Relaxed surfaces of HfTe5 (Cmcm)

Miller indices refer to the conventional cell with roughly a = 4.0 Å, b = 14.5 Å, c = 13.7 Å. A slab's termination, or an adsorbate's site, needn't be the most stable one. Unless it was free, the lattice is the bulk crystal's, which may come from another functional.

A (010) slab with N added as an adsorbate (Hf4NTe20), relaxed in RPBE with the first 12 atoms held:
25
Lattice="7.9931 0 0 0 13.7104 0 0 0 20.2707" pbc="T T F"
Te 0 8.89 6.169
Te 3.997 8.89 6.169
Te 0 11.675 6.169
Te 3.997 11.675 6.169
Te 1.998 3.428 7.642
Te 5.995 3.428 7.642
Hf 1.998 10.283 7.869
Hf 5.995 10.283 7.869
Te 0 0.915 8.301
Te 3.997 0.915 8.301
Te 0 5.94 8.301
Te 3.997 5.94 8.301
Te 1.986 7.799 9.429
Te 1.985 12.767 9.429
Te 5.993 7.766 9.472
Te 5.992 12.798 9.471
Hf 3.975 3.429 9.991
Hf 0.177 3.429 10.119
Te -0.001 10.278 10.136
Te 3.996 10.287 10.133
Te 2.127 1.782 11.618
Te 2.13 5.076 11.618
Te 6.006 2.045 11.666
Te 6.008 4.811 11.674
N 0.903 3.43 12.139

A (010) slab with N added as an adsorbate (Hf4NTe20), relaxed in RPBE with the first 12 atoms held:
25
Lattice="7.9931 0 0 0 13.7104 0 0 0 20.2707" pbc="T T F"
Te 0 8.89 6.169
Te 3.997 8.89 6.169
Te 0 11.675 6.169
Te 3.997 11.675 6.169
Te 1.998 3.428 7.642
Te 5.995 3.428 7.642
Hf 1.998 10.283 7.869
Hf 5.995 10.283 7.869
Te 0 0.915 8.301
Te 3.997 0.915 8.301
Te 0 5.94 8.301
Te 3.997 5.94 8.301
Te 1.998 12.812 9.423
Te 5.995 7.771 9.493
N 1.998 9.134 9.567
Te 5.995 12.705 9.557
Hf 0.009 3.394 9.908
Hf 3.988 3.394 9.908
Te 1.998 7.257 10.09
Te 4.103 10.497 10.182
Te 7.887 10.497 10.182
Te 1.998 1.799 11.477
Te 5.995 2.041 11.626
Te 5.995 4.83 11.569
Te 1.998 4.543 11.872

A (010) slab with H added as an adsorbate (HHf4Te20), relaxed in RPBE with the first 12 atoms held:
25
Lattice="7.9931 0 0 0 13.7104 0 0 0 20.2707" pbc="T T F"
Te 0 8.89 6.169
Te 3.997 8.89 6.169
Te 0 11.675 6.169
Te 3.997 11.675 6.169
Te 1.998 3.428 7.642
Te 5.995 3.428 7.642
Hf 1.998 10.283 7.869
Hf 5.995 10.283 7.869
Te 0 0.915 8.301
Te 3.997 0.915 8.301
Te 0 5.94 8.301
Te 3.997 5.94 8.301
Te 1.998 7.803 9.408
Te 1.998 12.793 9.442
Te 5.995 7.763 9.469
Te 5.995 12.808 9.463
Hf 0.042 3.409 9.965
Hf 3.954 3.409 9.965
Te 3.998 10.281 10.132
Te 7.992 10.281 10.132
Te 1.998 1.837 11.449
Te 5.995 2.012 11.61
Te 1.998 5.134 11.601
Te 5.995 4.787 11.654
H 1.998 4.285 13.06

A (010) slab with H added as an adsorbate (HHf4Te20), relaxed in RPBE with the first 12 atoms held:
25
Lattice="7.9931 0 0 0 13.7104 0 0 0 20.2707" pbc="T T F"
Te 0 8.89 6.169
Te 3.997 8.89 6.169
Te 0 11.675 6.169
Te 3.997 11.675 6.169
Te 1.998 3.428 7.642
Te 5.995 3.428 7.642
Hf 1.998 10.283 7.869
Hf 5.995 10.283 7.869
Te 0 0.915 8.301
Te 3.997 0.915 8.301
Te 0 5.94 8.301
Te 3.997 5.94 8.301
Te 1.996 7.768 9.486
Te 5.997 7.768 9.486
Te 1.997 12.792 9.481
Te 5.996 12.792 9.481
Hf 0 3.398 9.884
Hf 3.997 3.43 9.853
Te 0 10.295 10.131
Te 3.997 10.29 10.131
H 0 2.181 11.45
Te 2.002 4.836 11.58
Te 5.991 4.836 11.58
Te 2.163 2.05 11.712
Te 5.83 2.05 11.712

A (010) slab with H added as an adsorbate (HHf4Te20), relaxed in RPBE with the first 12 atoms held:
25
Lattice="7.9931 0 0 0 13.7104 0 0 0 20.2707" pbc="T T F"
Te 0 8.89 6.169
Te 3.997 8.89 6.169
Te 0 11.675 6.169
Te 3.997 11.675 6.169
Te 1.998 3.428 7.642
Te 5.995 3.428 7.642
Hf 1.998 10.283 7.869
Hf 5.995 10.283 7.869
Te 0 0.915 8.301
Te 3.997 0.915 8.301
Te 0 5.94 8.301
Te 3.997 5.94 8.301
Te 1.944 7.732 9.547
Te 5.897 7.744 9.456
Te 2.08 12.835 9.452
Te 6.076 12.789 9.495
Hf 3.996 3.431 9.9
Hf 7.99 3.425 9.896
Te 3.97 10.305 10.126
Te 7.91 10.447 10.175
H 0.591 8.589 10.547
Te 1.987 2.031 11.594
Te 5.982 2.041 11.604
Te 2.004 4.821 11.599
Te 6.004 4.828 11.596
